Relaxed structures: Cu2Al3 with Fe on 2 of 8 Cu sites

The cell and atoms relaxed within their starting symmetry. The learned potential PET-MAD chose the sites of any additives.

The crystal (Al12Cu6Fe2), relaxed in r2SCAN:
{"group": "C2/m", "cell": {"a": 9.864, "b": 8.194, "c": 8.634, "beta": 124.69}, "sites": [["Al", "2a", 0, 0, 0], ["Al", "2b", 0, 0.5, 0], ["Al", "4f", 0.25, 0.25, 0.5], ["Al", "4i", 0.1474, 0, 0.652], ["Al", "4i", 0.16, 0.5, 0.6716], ["Al", "8j", 0.0899, 0.2345, 0.8285], ["Cu", "4i", 0.0893, 0.5, 0.3312], ["Cu", "8j", 0.158, 0.2513, 0.1651], ["Fe", "4i", 0.0985, 0, 0.3331]]}
